Relaxed surfaces of Gd2W4O15 (P21/c)

Miller indices refer to the conventional cell with roughly a = 6.9 Å, b = 9.9 Å, c = 10.9 Å, beta = 105.7°. A slab's termination, or an adsorbate's site, needn't be the most stable one. Unless it was free, the lattice is the bulk crystal's, which may come from another functional.

A (010) slab (8 Gd, 60 O and 16 W atoms), relaxed in r2SCAN+rVV10:
84
Lattice="6.7269 0 0 2.9236 10.2251 0 0 0 37.1546" pbc="T T F"
O 4.332 5.42 7.517
O 6.283 0.46 8.752
O 5.614 3.172 8.82
W 4.775 4.794 9.036
O 5.862 5.972 9.878
W 6.091 1.652 9.96
O 3.305 4.488 9.991
O 0.868 2.515 10.492
O 4.45 1.668 10.73
Gd 6.793 7.423 11.241
O 2.315 7.56 11.205
O 6.629 0.302 11.435
Gd 2.755 2.891 11.546
O 4.897 8.599 11.494
W 3.216 8.884 12.018
O 4.473 4.087 12.618
O 7.532 9.136 12.642
O 6.395 6.183 13.008
O 2.761 1.136 13.064
O 1.627 3.767 13.401
W 5.239 5.097 13.828
O 3.306 8.769 13.782
W 3.867 0.008 13.857
O 4.034 6.123 14.611
O 5.13 0.924 14.693
O 6.171 4.087 14.991
O 5.851 9.288 15.012
W 1.741 3.619 15.157
O 3.466 3.361 15.427
O 0.985 2.183 15.845
Gd 4.098 8.102 15.851
O 8.203 5.169 16.182
O 8.519 8.23 16.293
Gd 5.401 2.378 16.418
O 6.077 6.967 16.59
W 7.78 6.794 17.011
O 3.669 1.209 17.371
O 3.35 6.488 17.468
O 4.405 9.546 17.63
O 5.198 4.244 17.793
O 6.297 1.666 18.386
W 2.693 0.272 18.505
W 4.155 5.385 18.65
O 7.759 6.779 18.769
O 6.66 9.357 19.361
O 2.944 4.434 19.524
O 1.889 1.375 19.687
O 5.13 6.322 19.783
W 6.318 1.681 20.144
O 4.616 1.854 20.565
Gd 6.862 7.491 20.737
O 7.057 3.117 20.861
O 6.741 0.056 20.973
Gd 2.637 2.989 21.303
O 2.447 7.295 21.31
O 4.928 8.473 21.728
W 3.202 8.732 21.998
O 4.389 4.175 22.142
O 7.633 9.2 22.164
O 2.572 1.011 22.544
O 6.592 6.037 22.462
W 5.329 5.121 23.298
W 6.701 10.21 23.327
O 1.845 3.656 23.373
O 3.089 8.88 23.754
O 4.934 1.07 24.146
O 4.223 6.248 24.091
O 6.07 4.024 24.513
O 5.934 9.199 24.537
W 1.755 3.772 25.136
Gd 4.216 8.004 25.609
O 3.435 3.487 25.661
O 8.091 5.415 25.72
Gd 5.332 2.311 25.913
O 0.853 2.448 25.95
O 5.912 6.78 26.424
O 2.33 7.628 26.663
W 7.552 6.765 27.194
O 4.767 9.601 27.163
O 4.4 0.859 27.276
W 6.237 9.906 28.119
O 7.076 8.284 28.334
O 7.744 5.572 28.402
O 2.87 0.308 29.638

A (100) slab (8 Gd, 60 O and 16 W atoms), relaxed in r2SCAN+rVV10:
84
Lattice="9.7361 0 0 0 10.6349 0 0 0 28.3155" pbc="T T F"
O 0.06 1.282 7.949
O 4.483 8.074 8.039
O 0.768 9.137 8.062
O 2.058 6.515 8.196
O 2.87 0.722 8.356
W 1.169 0.157 8.608
O 6.13 3.469 9.146
W 3.352 7.323 9.081
O 6.151 0.229 9.301
O 8.031 8.605 9.346
O 8.273 5.525 9.371
Gd 0.091 7.222 9.404
Gd 4.538 1.799 9.535
O 2.29 8.517 10.101
O 3.136 3.455 10.24
W 7.338 4.242 10.205
O 4.167 6.232 10.236
W 6.952 9.635 10.304
O 0.954 0.187 10.443
O 1.25 5.628 10.72
O 8.474 3.007 10.793
O 5.708 8.592 11.031
O 3.66 0.235 11.152
W 2.286 4.405 11.476
O 5.48 2.116 11.612
O 6.507 5.019 11.58
W 2.489 9.68 11.626
O 7.924 10.445 11.555
O 9.662 7.865 11.709
Gd 9.492 1.472 12.18
O 1.274 3.211 12.306
Gd 5.149 6.773 12.29
O 3.352 8.461 12.546
O 3.415 5.149 12.683
O 1.337 10.379 12.83
O 7.271 7.373 13.055
W 5.849 1.9 13.325
O 7.613 1.999 13.312
W 9.002 7.512 13.32
O 5.206 0.32 13.745
O 0.041 5.983 13.75
O 4.735 3.293 13.993
O 9.601 8.959 14.323
O 0.339 1.296 14.572
O 4.908 6.269 14.567
W 4.134 4.739 14.996
O 2.745 10.25 15.005
W 0.981 10.35 14.991
O 2.404 4.877 15.262
O 6.204 1.872 15.486
O 8.283 7.102 15.634
O 8.22 3.79 15.77
Gd 0.282 5.478 16.026
O 6.142 9.04 16.009
Gd 4.623 0.144 16.136
O 4.795 4.386 16.606
W 7.357 2.571 16.689
O 1.639 7.232 16.736
O 0.612 10.135 16.704
O 3.056 1.807 16.76
W 7.154 7.846 16.84
O 8.528 1.381 17.163
O 0.839 3.66 17.286
O 3.606 9.245 17.525
O 6.118 6.623 17.596
O 5.822 1.43 17.874
W 2.084 2.617 18.012
O 9.036 6.019 18.081
W 2.47 8.009 18.111
O 8.004 8.797 18.077
O 7.158 3.734 18.215
Gd 9.406 10.452 18.781
Gd 4.959 5.029 18.912
O 3.405 6.726 18.945
O 1.285 1.387 19.014
O 3.164 3.645 18.969
W 8.22 4.928 19.235
O 1.262 8.782 19.17
W 6.039 1.461 19.709
O 7.74 0.896 19.96
O 6.927 5.737 20.12
O 5.638 3.116 20.255
O 9.35 4.177 20.278
O 4.931 0.336 20.369

A (011) slab (8 Gd, 60 O and 16 W atoms), relaxed in r2SCAN+rVV10:
84
Lattice="6.7269 0 0 2.9236 14.119 0 0 0 29.1828" pbc="T T F"
O 3.905 11.914 7.682
O 6.676 12.711 8.003
O 3.697 4.741 8.142
O 4.59 1.295 8.541
O 1.446 3.255 9.045
O 1.442 6.185 8.997
O 8.592 10.465 8.997
W 3.024 11.841 9.14
W 6.614 13.989 9.132
O 1.975 0.378 9.168
Gd 7.942 8.389 9.154
O 5.716 8.787 9.229
W 2.445 4.709 9.303
Gd 6.719 1.531 9.375
O 8.898 13.425 9.434
O 3.206 8.167 10.235
O 5.524 3.318 10.265
O 4.131 11.472 10.506
W 4.908 8.182 10.696
O 3.267 4.703 10.949
O 5.256 6.395 10.966
O 6.775 13.537 10.993
O 7.236 8.186 11.257
W 5.518 4.578 11.477
O 6.756 1.211 11.6
O 7.237 4.727 11.87
O 4.928 9.201 12.122
O 8.864 12.538 12.575
W 7.158 12.968 12.713
Gd 4.074 11.244 12.778
O 4.845 13.491 12.839
W 8.109 8.226 12.858
W 1.084 0.955 13.003
O 2.269 2.263 12.992
O 4.794 4.072 13.001
O 2.489 6.853 12.952
O 2.305 9.713 13.01
Gd 2.483 4.531 13.199
O 6.391 11.439 13.179
O 4.257 0.077 13.98
O 6.917 8.059 14.144
O 6.858 1.017 14.485
O 7.476 4.316 14.696
O 3.613 11.392 15.036
O 3.35 5.255 15.201
Gd 5.124 0.801 15.981
O 4.14 8.012 16.001
O 2.813 1.261 16.179
O 5.338 3.069 16.189
W 6.524 4.377 16.178
O 8.225 9.739 16.17
O 8.041 12.598 16.229
O 5.686 5.96 16.342
W 2.421 11.225 16.323
Gd 6.456 8.207 16.402
W 3.372 6.484 16.467
O 1.667 6.914 16.605
O 5.603 10.25 17.058
O 0.37 0.605 17.311
O 7.579 4.122 17.581
W 2.089 0.754 17.703
O 3.295 11.266 17.923
O 4.34 0.629 18.232
O 3.755 5.916 18.187
O 5.275 13.056 18.213
W 5.623 11.269 18.484
O 6.4 7.98 18.674
O 2.082 2.014 18.916
O 7.325 11.284 18.945
O 1.632 6.026 19.747
Gd 0.888 3.801 19.805
W 5.162 0.623 19.878
O 5.632 4.954 20.012
W 3.916 5.463 20.049
W 7.507 7.61 20.04
O 4.814 10.665 19.951
Gd 2.588 11.062 20.026
O 6.161 2.078 20.136
O 1.939 8.987 20.184
O 9.089 13.266 20.183
O 3.017 4.036 20.639
O 3.91 0.591 21.039
O 3.855 6.739 21.179
O 6.625 7.538 21.498

A (111) slab (12 Gd, 90 O and 24 W atoms), relaxed in r2SCAN+rVV10 with the first 62 atoms held:
126
Lattice="11.834 0 0 5.4858 12.9458 0 0 0 30.5823" pbc="T T F"
O 6.431 10.263 12.061
O 12.712 10.556 12.199
O 12.824 2.408 12.353
W 14.1 11.628 12.407
W 10.285 6.897 12.531
O 6.497 2.582 12.583
O 10.183 8.655 12.645
O 9.424 3.394 12.851
O 3.775 2.708 12.978
O 11.178 0.297 13.072
O 4.342 8.623 13.139
O 11.745 6.212 13.233
O 6.096 5.527 13.36
O 5.337 0.265 13.566
O 9.023 6.338 13.628
W 5.235 2.023 13.68
W 6.907 10.238 13.804
O 14.53 6.512 13.858
O 8.294 11.31 14.012
O 14.575 11.603 14.15
O 7.34 8.607 14.321
W 9.496 3.436 14.62
W 3.657 7.82 14.551
O 5.599 10.865 14.82
O 10.966 4.26 15.143
O 9.525 1.764 15.186
Gd 12.773 5.684 15.221
Gd 7.22 6.469 15.163
O 12.097 11.191 15.157
O 3.67 1.29 15.281
O 5.848 2.763 15.291
O 8.026 4.236 15.302
O 14.508 9.236 15.291
O 0.73 1.266 15.44
O 2.172 3.762 15.396
O 5.085 7.281 15.425
Gd 9.962 12.003 15.419
Gd 16.243 12.788 15.361
O 11.584 7.606 15.762
W 2.201 2.089 15.962
W 13.525 10.652 16.031
O 9.842 9.864 16.261
O 14.441 6.868 16.433
O 8.888 7.161 16.571
O 14.486 11.96 16.725
W 10.276 8.234 16.778
W 6.461 3.502 16.902
O 6.359 5.261 17.016
O 8.159 12.134 16.954
O 5.6 -0.001 17.223
O 5.437 12.26 17.349
O 12.84 9.848 17.444
O 12.352 5.229 17.51
O 7.922 2.818 17.604
O 2.272 2.132 17.731
O 6.999 9.817 17.938
O 5.199 2.944 18
W 6.897 11.575 18.052
O 10.706 3.118 18.229
W 3.083 6.844 18.175
O 4.47 7.916 18.383
O 10.751 8.209 18.521
O 5.039 0.638 7.712
O 8.789 6.138 8.082
O 13.577 7.211 8.185
O 7.971 11.887 8.621
O 11.46 5.724 8.916
O 9.489 3.638 9.344
W 9.776 5.397 9.264
W 5.176 0.767 9.402
O 6.026 10.104 9.421
O 6.661 1.714 9.728
W 13.266 6.94 9.836
W 7.339 11.146 10.014
O 3.736 1.692 10.064
O 10.892 12.052 10.109
O 13.619 5.242 10.404
O 11.826 7.926 10.526
O 14.635 7.87 10.577
O 8.729 10.2 10.629
O 10.62 1.55 10.663
Gd 8.357 2.487 10.939
O 7.477 4.666 10.891
O 9.623 6.288 10.934
Gd 4.682 9.008 10.903
Gd 10.939 9.958 10.915
O 6.72 12.755 10.902
O 4.598 4.673 11.033
O 6.021 7.176 11.007
Gd 2.791 3.403 11.085
O 15.395 10.979 11.384
W 6.07 5.493 11.581
W 11.927 1.03 11.694
O 8.255 0.321 11.884
O 3.441 5.205 18.698
W 11.603 4.496 18.889
W 5.626 0.033 19.001
O 13.621 7.493 19.198
O 7.1 0.85 19.549
Gd 8.906 2.12 19.497
Gd 3.339 3.039 19.643
O 11.16 11.295 19.574
O 7.561 12.182 19.648
O 4.22 0.86 19.692
O 10.461 5.717 19.68
Gd 6.244 8.512 19.667
Gd 12.501 9.465 19.679
O 12.911 3.977 19.92
O 8.455 8.274 19.956
O 14.382 10.603 20.005
O 5.357 10.544 20.057
O 9.915 0.283 20.181
O 7.963 3.83 20.519
O 6.293 6.417 20.468
W 9.845 7.326 20.569
W 15.752 11.531 20.747
O 5.036 3.81 20.854
O 2.205 1.888 21.237
W 6.522 4.757 21.178
O 11.159 8.368 21.161
W 1.922 0.128 21.318
O 5.726 12.742 21.669
O 9.213 6.585 21.962
O 15.44 11.258 22.399
O 8.4 12.336 22.499
O 6.658 4.889 22.868

A (001) slab (4 Gd, 30 O and 8 W atoms), relaxed in r2SCAN+rVV10 with the first 18 atoms held:
42
Lattice="6.7269 0 0 0 9.7361 0 0 0 26.5539" pbc="T T F"
O 5.457 6.41 11.574
O 1.013 8.11 11.719
O 0.042 3.622 11.812
O 1.829 1.283 11.891
O 4.1 2.725 12.183
W 4.128 0.97 12.293
O 5.841 0.619 12.525
O 2.772 5.192 12.803
Gd 5.074 4.647 12.985
Gd 1.07 9.516 13.569
O 3.373 0.324 13.751
O 0.304 5.487 14.029
W 2.016 5.838 14.261
O 2.045 7.593 14.371
O 4.316 6.151 14.663
O 6.103 8.49 14.742
O 5.132 3.241 14.835
O 0.687 1.542 14.98
O 4.589 9.672 7.582
Gd 6.716 0.3 8.139
O 2.016 9.35 8.5
O 3.697 7.222 8.909
W 3.704 8.922 8.981
O 6.675 1.826 9.544
O 5.893 8.608 9.524
O 0.797 6.19 9.615
O 2.268 3.386 10.023
W 6.65 7.28 10.605
O 3.802 9.722 10.683
W 1.035 2.539 10.845
W 5.11 7.407 15.709
W 6.222 2.412 15.949
O 2.343 4.854 15.871
O 3.877 8.254 16.531
O 5.348 1.322 16.939
O 0.252 3.741 17.03
O 6.197 6.694 17.009
O 2.447 2.354 17.645
W 2.44 4.054 17.573
O 4.128 4.482 18.053
Gd 6.155 5.168 18.415
O 1.555 4.804 18.972

A (011) slab (12 Gd, 90 O and 24 W atoms), relaxed in r2SCAN+rVV10 with the first 48 atoms held:
126
Lattice="6.7269 0 0 2.9236 14.119 0 0 0 36.2338" pbc="T T F"
O 4.1 0.129 14.048
O 6.919 8.043 14.063
O 6.769 1.016 14.442
O 7.564 4.315 14.741
O 3.506 5.202 15.135
O 3.611 11.407 15.12
O 4.234 7.994 15.792
Gd 5.074 0.874 15.993
W 6.652 4.41 16.249
O 8.231 9.794 16.246
O 2.772 1.381 16.262
O 5.457 3.111 16.297
W 3.478 6.492 16.33
Gd 6.536 8.237 16.312
O 8.056 12.683 16.25
O 5.778 5.985 16.381
O 1.766 6.902 16.424
W 2.416 11.295 16.415
O 5.562 10.144 17.151
O 0.304 0.696 17.321
O 1.013 4.178 17.627
W 2.016 0.77 17.735
O 3.291 11.35 17.995
O 3.803 6.022 18.117
O 5.265 13.082 18.117
O 4.316 0.695 18.239
W 5.59 11.275 18.499
O 6.594 7.867 18.607
O 7.303 11.349 18.912
O 2.045 1.901 19.082
W 5.191 0.75 19.819
O 5.841 5.143 19.809
Gd 1.07 3.807 19.921
W 4.128 5.553 19.903
O 1.829 6.06 19.853
O 2.149 8.934 19.937
O 6.103 2.251 19.988
W 7.681 7.635 19.985
O 4.835 10.664 19.972
O 9.201 13.481 19.983
Gd 2.532 11.171 20.241
O 3.373 4.051 20.442
O 3.996 0.638 21.114
O 4.1 6.843 21.099
O 6.769 7.73 21.493
O 7.564 11.029 21.792
O 7.414 4.002 22.171
O 3.506 11.916 22.186
O 3.917 11.9 7.736
O 6.628 12.734 8.041
O 3.711 4.741 8.095
O 4.537 1.312 8.609
O 1.464 3.235 8.984
O 1.454 6.172 8.966
O 8.553 10.462 8.979
Gd 7.935 8.377 9.12
O 5.702 8.757 9.215
W 2.984 11.836 9.163
W 6.59 13.985 9.198
O 1.95 0.369 9.273
Gd 6.7 1.54 9.348
W 2.458 4.692 9.254
O 8.867 13.43 9.421
O 5.584 3.402 10.168
O 3.187 8.191 10.256
O 4.038 11.471 10.567
W 4.895 8.198 10.702
O 3.268 4.679 10.905
O 5.217 6.416 11.042
O 6.785 13.488 11.047
O 7.239 8.161 11.216
W 5.529 4.584 11.453
O 6.648 1.217 11.566
O 7.238 4.748 11.883
O 4.949 9.248 12.101
O 8.819 12.595 12.745
W 8.134 8.198 12.801
Gd 4.031 11.258 12.849
W 7.099 12.994 12.805
O 4.777 13.497 12.797
O 2.174 2.254 12.938
O 4.793 3.969 12.931
O 2.515 6.827 12.933
W 0.988 0.947 12.958
O 2.299 9.701 12.981
Gd 2.501 4.498 13.163
O 6.335 11.469 13.28
O 1.271 0.576 22.953
Gd 5.106 7.547 23.071
O 5.307 2.344 23.252
O 5.092 5.218 23.3
O 2.814 8.076 23.303
O 5.433 9.791 23.297
W 6.618 11.098 23.276
Gd 3.576 0.787 23.384
W 6.2 3.847 23.432
O 5.753 12.667 23.437
W 3.431 13.17 23.429
O 8.438 13.569 23.488
O 2.658 2.796 24.132
O 7.096 7.297 24.351
O 7.686 10.828 24.668
W 2.077 7.46 24.781
O 7.094 3.884 25.017
O 2.39 5.628 25.191
O 3.745 12.677 25.188
O 4.339 7.367 25.329
W 2.711 3.847 25.531
O 3.569 0.575 25.666
O 4.42 3.853 25.978
O 2.022 8.642 26.066
O 8.39 12.733 26.813
Gd 7.633 10.505 26.886
O 1.904 3.288 27.018
W 5.149 7.353 26.98
O 5.656 11.676 26.961
W 3.94 12.178 27.036
W 4.623 0.209 27.071
Gd 6.399 3.668 27.113
O 5.781 1.583 27.255
O 6.153 5.873 27.267
O 6.142 8.81 27.25
O 3.07 10.733 27.624
O 3.895 7.304 28.139
O 3.902 13.429 28.194
O 3.69 0.145 28.498
